Relaxed structures: Pt7In3

A uniaxial stress strained Pt7In3 along [010]. Positive strain is tensile. The atoms and the rest of the lattice relaxed, so that the only stress is the imposed one.

Pt7In3 (C2/m), relaxed in PBEsol (VASP):
{"group": "C2/m", "cell": {"a": 14.487, "b": 4.051, "c": 5.684, "beta": 103.32}, "sites": [["In", "2c", 0, 0, 0.5], ["In", "4i", 0.1949, 0, 0.1199], ["Pt", "2a", 0, 0, 0], ["Pt", "4i", 0.098, 0.5, 0.3116], ["Pt", "4i", 0.1036, 0.5, 0.8157], ["Pt", "4i", 0.2009, 0, 0.61]]}

Pt7In3 (C2/m), -1.6% uniaxial strain along [010], relaxed in r2SCAN (VASP):
{"group": "C2/m", "cell": {"a": 14.697, "b": 4.016, "c": 5.752, "beta": 103.42}, "sites": [["In", "2c", 0, 0, 0.5], ["In", "4i", 0.1943, 0, 0.1207], ["Pt", "2a", 0, 0, 0], ["Pt", "4i", 0.0977, 0.5, 0.312], ["Pt", "4i", 0.1039, 0.5, 0.8159], ["Pt", "4i", 0.2012, 0, 0.6109]]}

Pt7In3 (C2/m), -1.6% uniaxial strain along [010], relaxed in PBEsol (VASP):
{"group": "C2/m", "cell": {"a": 14.606, "b": 3.986, "c": 5.711, "beta": 103.24}, "sites": [["In", "2c", 0, 0, 0.5], ["In", "4i", 0.1946, 0, 0.119], ["Pt", "2a", 0, 0, 0], ["Pt", "4i", 0.0981, 0.5, 0.3113], ["Pt", "4i", 0.1032, 0.5, 0.8146], ["Pt", "4i", 0.2012, 0, 0.6098]]}

Pt7In3 (C2/m), -0.8% uniaxial strain along [010], relaxed in r2SCAN (VASP):
{"group": "C2/m", "cell": {"a": 14.635, "b": 4.049, "c": 5.738, "beta": 103.45}, "sites": [["In", "2c", 0, 0, 0.5], ["In", "4i", 0.1945, 0, 0.1212], ["Pt", "2a", 0, 0, 0], ["Pt", "4i", 0.0977, 0.5, 0.312], ["Pt", "4i", 0.1042, 0.5, 0.8165], ["Pt", "4i", 0.2011, 0, 0.611]]}

Pt7In3 (C2/m), -0.8% uniaxial strain along [010], relaxed in PBEsol (VASP):
{"group": "C2/m", "cell": {"a": 14.545, "b": 4.019, "c": 5.697, "beta": 103.29}, "sites": [["In", "2c", 0, 0, 0.5], ["In", "4i", 0.1948, 0, 0.1195], ["Pt", "2a", 0, 0, 0], ["Pt", "4i", 0.098, 0.5, 0.3114], ["Pt", "4i", 0.1034, 0.5, 0.8151], ["Pt", "4i", 0.201, 0, 0.6099]]}

Pt7In3 (C2/m), +0.8% uniaxial strain along [010], relaxed in r2SCAN (VASP):
{"group": "C2/m", "cell": {"a": 14.521, "b": 4.114, "c": 5.709, "beta": 103.47}, "sites": [["In", "2c", 0, 0, 0.5], ["In", "4i", 0.1948, 0, 0.1221], ["Pt", "2a", 0, 0, 0], ["Pt", "4i", 0.0976, 0.5, 0.3125], ["Pt", "4i", 0.1045, 0.5, 0.8177], ["Pt", "4i", 0.2007, 0, 0.6114]]}

Pt7In3 (C2/m), +0.8% uniaxial strain along [010], relaxed in PBEsol (VASP):
{"group": "C2/m", "cell": {"a": 14.434, "b": 4.083, "c": 5.67, "beta": 103.36}, "sites": [["In", "2c", 0, 0, 0.5], ["In", "4i", 0.1951, 0, 0.1203], ["Pt", "2a", 0, 0, 0], ["Pt", "4i", 0.098, 0.5, 0.3118], ["Pt", "4i", 0.1037, 0.5, 0.8162], ["Pt", "4i", 0.2008, 0, 0.6103]]}

Pt7In3 (C2/m), +1.6% uniaxial strain along [010], relaxed in r2SCAN (VASP):
{"group": "C2/m", "cell": {"a": 14.468, "b": 4.147, "c": 5.695, "beta": 103.46}, "sites": [["In", "2c", 0, 0, 0.5], ["In", "4i", 0.195, 0, 0.1226], ["Pt", "2a", 0, 0, 0], ["Pt", "4i", 0.0976, 0.5, 0.3129], ["Pt", "4i", 0.1047, 0.5, 0.8185], ["Pt", "4i", 0.2006, 0, 0.6118]]}

Pt7In3 (C2/m), +1.6% uniaxial strain along [010], relaxed in PBEsol (VASP):
{"group": "C2/m", "cell": {"a": 14.384, "b": 4.116, "c": 5.656, "beta": 103.37}, "sites": [["In", "2c", 0, 0, 0.5], ["In", "4i", 0.1952, 0, 0.1208], ["Pt", "2a", 0, 0, 0], ["Pt", "4i", 0.0979, 0.5, 0.3122], ["Pt", "4i", 0.1039, 0.5, 0.8169], ["Pt", "4i", 0.2006, 0, 0.6107]]}

Pt7In3 (C2/m), +1.6% uniaxial strain along [010], other dimensions held, relaxed in r2SCAN (VASP):
{"group": "C2/m", "cell": {"a": 14.578, "b": 4.147, "c": 5.723, "beta": 103.47}, "sites": [["In", "2c", 0, 0, 0.5], ["In", "4i", 0.1947, 0, 0.123], ["Pt", "2a", 0, 0, 0], ["Pt", "4i", 0.0976, 0.5, 0.3129], ["Pt", "4i", 0.1047, 0.5, 0.8184], ["Pt", "4i", 0.2006, 0, 0.612]]}

Pt7In3 (C2/m), +1.6% uniaxial strain along [010], other dimensions held, relaxed in PBEsol (VASP):
{"group": "C2/m", "cell": {"a": 14.488, "b": 4.116, "c": 5.684, "beta": 103.33}, "sites": [["In", "2c", 0, 0, 0.5], ["In", "4i", 0.1949, 0, 0.1212], ["Pt", "2a", 0, 0, 0], ["Pt", "4i", 0.0979, 0.5, 0.3122], ["Pt", "4i", 0.1038, 0.5, 0.8168], ["Pt", "4i", 0.2006, 0, 0.6108]]}
